Relaxed point defects in CoSi2 (Fm-3m)

Each is one defect in a periodic cell, named by the atoms that it adds and removes. Nearby atoms may have rearranged, and its site needn't be the most stable one. Unless it was free, the lattice is the bulk crystal's, which may come from another functional.

As in place of one Co atom (AsCo19Si40), relaxed in r2SCAN:
60
Lattice="-2.6575 5.315 7.9724 7.9724 5.315 2.6575 2.6575 5.315 -7.9724" pbc="T T T"
Si 4.116 6.763 -6.513
Si 1.328 3.989 -3.955
Si 1.328 6.641 -3.955
Si 6.607 9.303 -3.988
Si 3.984 6.642 -3.949
Si 9.17 9.182 -3.856
Co 5.315 7.972 -2.657
Co 7.975 10.63 -2.659
Co 2.652 5.315 -2.65
Si 1.46 9.182 -1.459
Si 6.646 6.642 -1.366
Si 1.329 4.006 -1.319
Si 3.985 3.986 -1.326
Si 1.329 6.624 -1.319
Si 3.985 6.644 -1.326
Si 4.023 9.303 -1.327
Si 6.647 9.301 -1.328
Si 6.647 11.959 -1.328
As 0 0 0
Co 2.648 2.643 0.001
Co 0 5.315 0
Co 5.317 5.315 0.003
Co 2.648 7.987 0.001
Co 7.974 7.958 0.009
Co 5.323 10.63 0.005
Co 7.974 13.302 0.009
Si 6.514 6.763 1.198
Si 1.319 4.006 1.329
Si 3.955 3.989 1.328
Si 1.319 6.624 1.329
Si 3.955 6.641 1.328
Si 4.018 9.304 1.329
Si 6.654 9.321 1.329
Si 6.654 11.939 1.329
Si 4.018 11.956 1.329
Si 1.459 9.182 1.46
Co -0.001 2.643 2.648
Co -0.001 7.987 2.648
Co 2.65 5.315 2.652
Co 5.324 7.958 2.656
Co 2.655 10.63 2.655
Co 5.324 13.302 2.656
Si 1.326 3.986 3.985
Si 1.326 6.644 3.985
Si 3.949 6.642 3.984
Si 1.327 9.303 4.023
Si 3.987 9.301 3.983
Si 6.644 9.321 3.976
Si 6.644 11.939 3.976
Si 3.987 11.959 3.983
Si 6.513 6.763 4.116
Co -0.003 5.315 5.317
Co 2.657 7.972 5.315
Co 5.32 10.63 5.307
Si -1.198 6.763 6.514
Si 1.366 6.642 6.646
Si 3.988 9.303 6.607
Si 6.644 9.304 6.612
Si 6.644 11.956 6.612
Si 3.856 9.182 9.17

As in place of one Si atom (AsCo20Si39), relaxed in r2SCAN:
60
Lattice="-2.6575 5.315 7.9724 7.9724 5.315 2.6575 2.6575 5.315 -7.9724" pbc="T T T"
As 3.986 6.644 -6.644
Si 1.329 6.642 -3.984
Si 6.645 9.303 -3.983
Si 9.303 9.305 -3.98
Si 3.984 6.641 -3.926
Co 5.321 7.972 -2.654
Co 7.969 10.63 -2.652
Co 2.65 5.308 -2.648
Si 1.323 3.982 -1.327
Si 3.984 3.984 -1.321
Si 1.328 6.645 -1.329
Si 3.99 6.639 -1.321
Si 6.644 6.638 -1.329
Si 1.333 9.301 -1.332
Si 3.99 9.3 -1.33
Si 6.644 9.301 -1.329
Si 9.298 9.3 -1.327
Si 6.644 11.965 -1.329
Co 0.002 0.002 0
Co 2.657 2.656 0.002
Co 5.317 5.312 0.006
Co 2.662 7.969 -0.005
Co 7.967 7.972 -0.004
Co 5.318 10.63 -0.006
Co 7.978 13.291 -0.002
Si 1.329 4.043 1.329
Si 3.989 3.987 1.333
Si 1.329 6.644 1.329
Si 3.986 6.643 1.328
Si 6.641 6.646 1.329
Si 1.329 9.244 1.329
Si 3.985 9.305 1.323
Si 6.642 9.303 1.325
Si 4.047 11.961 1.331
Si 6.652 11.964 1.325
Co 0 2.656 2.655
Co 2.662 5.319 2.662
Co -0.004 7.969 2.662
Co 5.306 7.98 2.65
Co 2.655 10.631 2.657
Co 7.968 10.634 2.653
Co 5.324 13.295 2.665
Si -1.327 3.984 3.979
Si 1.335 3.982 3.985
Si 1.329 6.645 3.986
Si 3.978 6.649 3.99
Si 6.583 6.646 3.984
Si 1.325 9.301 3.989
Si 3.979 9.303 3.984
Si 6.641 9.302 3.982
Si 3.989 11.961 3.986
Si 6.644 11.958 3.986
Co 0.007 5.308 5.306
Co 2.652 7.976 5.317
Co 5.313 10.626 5.309
Si -1.326 6.641 6.583
Si 1.329 6.642 6.641
Si 3.986 9.301 6.644
Si 6.64 11.954 6.636
Si 3.994 9.303 9.303
